Relaxed crystal structures

(SF3)(BF4) (P213), no spin, relaxed in r2SCAN+rVV10:
{"group": "P2_13", "cell": {"a": 7.706}, "sites": [["S", "4a", 0.2267, 0.2267, 0.2267], ["B", "4a", 0.8797, 0.8797, 0.8797], ["F", "4a", -0.017, -0.017, -0.017], ["F", "12b", 0.5357, 0.1565, 0.2216], ["F", "12b", 0.0319, 0.2623, 0.2116]]}

(SF3)(BF4) (P213), no spin, relaxed in r2SCAN+rVV10:
{"group": "P2_13", "cell": {"a": 8.77}, "sites": [["S", "4a", 0.283, 0.283, 0.283], ["B", "4a", 0.9794, 0.9794, 0.9794], ["F", "4a", 0.0695, 0.0695, 0.0695], ["F", "12b", 0.4568, 0.1677, 0.4634], ["F", "12b", 0.1683, 0.3548, 0.1723]]}

SiSF8 (R3m), relaxed in r2SCAN+rVV10:
{"group": "R3m", "cell": {"a": 6.825, "c": 10.614}, "sites": [["S", "3a", 0, 0, 0], ["Si", "3a", 0, 0, 0.5725], ["F", "3a", 0, 0, 0.7272], ["F", "3a", 0, 0, 0.4175], ["F", "9b", 0.1385, 0.8615, 0.5715], ["F", "9b", 0.1114, 0.8886, 0.0727]]}

SOF2 (Pmn21), relaxed in r2SCAN+rVV10:
{"group": "Pmn2_1", "cell": {"a": 5.202, "b": 5.507, "c": 4.508}, "sites": [["S", "2a", 0, 0.1548, 0], ["O", "2a", 0, 0.1394, 0.3173], ["F", "4b", 0.2226, 0.3419, 0.9193]]}

(SF3)(BF4) (P21/m), relaxed in r2SCAN+rVV10:
{"group": "P2_1/m", "cell": {"a": 5.825, "b": 5.947, "c": 8.097, "beta": 117.59}, "sites": [["S", "2e", 0.9471, 0.25, 0.2228], ["B", "2e", 0.2745, 0.75, 0.271], ["F", "2e", 0.9631, 0.25, 0.4168], ["F", "4f", 0.7473, 0.059, 0.1424], ["F", "4f", 0.2403, 0.5581, 0.3598], ["F", "2e", 0.5119, 0.75, 0.2754], ["F", "2e", 0.0744, 0.75, 0.0833]]}
